Relaxed structures: P6/mmm HfB2(10-11) on F-43m InSb(110)

4 cells of HfB2(10-11) on 2 of InSb(110), with [1-210] along [001]; the film is strained by +4.7% and +4.2% in the plane and −0.8% along its normal. The learned potential PET-MAD placed the film on the substrate, for up to three pairs of terminations. DFT then relaxed up to 6 Å on each side of the interface, with the rest of the substrate held and the rest of the film rigid, and the same atoms of each slab alone.

The interface (48 B, 24 Hf, 20 In and 20 Sb atoms), relaxed in r2SCAN+rVV10:
112
Lattice="0 6.5275 0 -9.2313 0 0 0 0 48" pbc="T T F"
Sb -4.616 5.098 6.888
Sb 0 5.098 6.888
In -6.927 3.734 7.706
In -2.311 3.734 7.706
In -9.225 6.472 9.389
In -4.609 6.472 9.389
Sb -6.917 1.583 9.484
Sb -2.302 1.583 9.484
In -6.923 3.264 11.758
In -2.308 3.264 11.758
Sb -4.616 4.896 11.758
Sb 0 4.896 11.758
In -4.616 0 14.066
In 0 0 14.066
Sb -6.923 1.632 14.066
Sb -2.308 1.632 14.066
In -6.923 3.264 16.374
In -2.308 3.264 16.374
Sb -4.616 4.896 16.374
Sb 0 4.896 16.374
In -4.616 0 18.681
In 0 0 18.681
Sb -6.923 1.632 18.681
Sb -2.308 1.632 18.681
In -6.923 3.264 20.989
In -2.308 3.264 20.989
Sb -4.616 4.896 20.989
Sb 0 4.896 20.989
In -4.616 0 23.297
In 0 0 23.297
Sb -6.923 1.632 23.297
Sb -2.308 1.632 23.297
In -6.841 3.477 25.39
Sb -0.012 4.872 25.57
Sb -4.492 4.951 25.623
In -2.235 3.128 25.739
In -5.073 0.035 27.91
Sb -2.165 1.172 27.952
Sb -6.631 2.52 28.052
In -9.062 5.841 28.225
B -0.829 1.163 30.05
B -5.367 2.756 30.028
B -0.903 4.396 30.048
B -5.413 6.007 30.089
Hf -7.517 1.062 30.337
Hf -7.509 4.372 30.329
Hf -2.873 2.794 30.36
Hf -2.895 5.995 30.361
B -0.282 2.774 30.624
B -4.848 4.377 30.634
B -4.88 1.134 30.698
B -0.33 6.031 30.719
B -3.719 1.135 32.082
B -8.353 2.746 32.057
B -3.729 4.388 32.103
B -8.355 6.02 32.077
Hf -5.761 2.753 32.439
Hf -5.741 6.018 32.449
Hf -1.146 1.14 32.459
Hf -1.127 4.384 32.469
B -7.762 1.123 32.782
B -3.129 2.76 32.789
B -7.755 4.383 32.761
B -3.139 6.024 32.792
B -6.607 1.127 34.214
B -1.992 2.755 34.22
B -6.609 4.387 34.211
B -1.99 6.024 34.216
Hf -4.006 1.127 34.569
Hf -8.607 2.756 34.563
Hf -4.003 4.389 34.572
Hf -8.614 6.023 34.562
B -1.412 1.125 34.918
B -6.027 2.757 34.918
B -1.412 4.389 34.918
B -6.027 6.021 34.918
B -0.248 1.126 36.326
B -4.863 2.757 36.326
B -0.248 4.389 36.326
B -4.863 6.021 36.326
Hf -6.89 1.126 36.681
Hf -2.274 2.758 36.681
Hf -6.89 4.39 36.681
Hf -2.274 6.022 36.681
B -4.279 1.126 37.026
B -8.895 2.758 37.026
B -4.279 4.39 37.026
B -8.895 6.022 37.026
B -3.123 1.125 38.463
B -7.739 2.757 38.463
B -3.123 4.389 38.463
B -7.739 6.021 38.463
Hf -0.509 1.125 38.761
Hf -5.125 2.757 38.761
Hf -0.509 4.389 38.761
Hf -5.125 6.021 38.761
B -7.132 1.126 39.157
B -2.516 2.758 39.157
B -7.132 4.39 39.157
B -2.516 6.022 39.157
B -5.932 1.125 40.676
B -1.317 2.757 40.676
B -5.932 4.389 40.676
B -1.317 6.021 40.676
Hf -3.344 1.126 40.872
Hf -7.959 2.758 40.872
Hf -3.344 4.39 40.872
Hf -7.959 6.022 40.872
B -0.658 1.124 41.128
B -5.273 2.756 41.128
B -0.658 4.388 41.128
B -5.273 6.02 41.128

The strained slab of P6/mmm HfB2(10-11) alone (48 B and 24 Hf atoms), relaxed in r2SCAN+rVV10:
72
Lattice="0 6.5275 0 -9.2313 0 0 0 0 25.6" pbc="T T F"
B -0.956 1.12 7.279
B -5.572 2.752 7.279
B -0.956 4.384 7.279
B -5.572 6.016 7.279
Hf -7.439 1.12 7.516
Hf -2.823 2.752 7.516
Hf -7.439 4.384 7.516
Hf -2.823 6.016 7.516
B -4.91 1.12 7.776
B -0.295 2.752 7.776
B -4.91 4.384 7.776
B -0.295 6.016 7.776
B -3.702 1.12 9.235
B -8.318 2.752 9.235
B -3.702 4.384 9.235
B -8.318 6.016 9.235
Hf -1.1 1.12 9.661
Hf -5.716 2.752 9.661
Hf -1.1 4.384 9.661
Hf -5.716 6.016 9.661
B -7.719 1.12 9.95
B -3.104 2.752 9.95
B -7.719 4.384 9.95
B -3.104 6.016 9.95
B -6.576 1.12 11.396
B -1.96 2.752 11.396
B -6.576 4.384 11.396
B -1.96 6.016 11.396
Hf -3.959 1.12 11.742
Hf -8.575 2.752 11.742
Hf -3.959 4.384 11.742
Hf -8.575 6.016 11.742
B -1.376 1.12 12.097
B -5.992 2.752 12.097
B -1.376 4.384 12.097
B -5.992 6.016 12.097
B -0.212 1.12 13.505
B -4.828 2.752 13.505
B -0.212 4.384 13.505
B -4.828 6.016 13.505
Hf -6.854 1.121 13.86
Hf -2.238 2.753 13.86
Hf -6.854 4.384 13.86
Hf -2.238 6.016 13.86
B -4.244 1.121 14.206
B -8.859 2.752 14.206
B -4.244 4.384 14.206
B -8.859 6.016 14.206
B -3.087 1.12 15.643
B -7.703 2.752 15.643
B -3.087 4.383 15.643
B -7.703 6.015 15.643
Hf -0.474 1.12 15.94
Hf -5.089 2.751 15.94
Hf -0.474 4.383 15.94
Hf -5.089 6.015 15.94
B -7.096 1.121 16.336
B -2.481 2.753 16.336
B -7.096 4.385 16.336
B -2.481 6.016 16.336
B -5.897 1.12 17.855
B -1.281 2.752 17.855
B -5.897 4.384 17.855
B -1.281 6.016 17.855
Hf -3.308 1.121 18.051
Hf -7.924 2.753 18.051
Hf -3.308 4.385 18.051
Hf -7.924 6.017 18.051
B -0.622 1.119 18.307
B -5.238 2.751 18.307
B -0.622 4.383 18.307
B -5.238 6.015 18.307
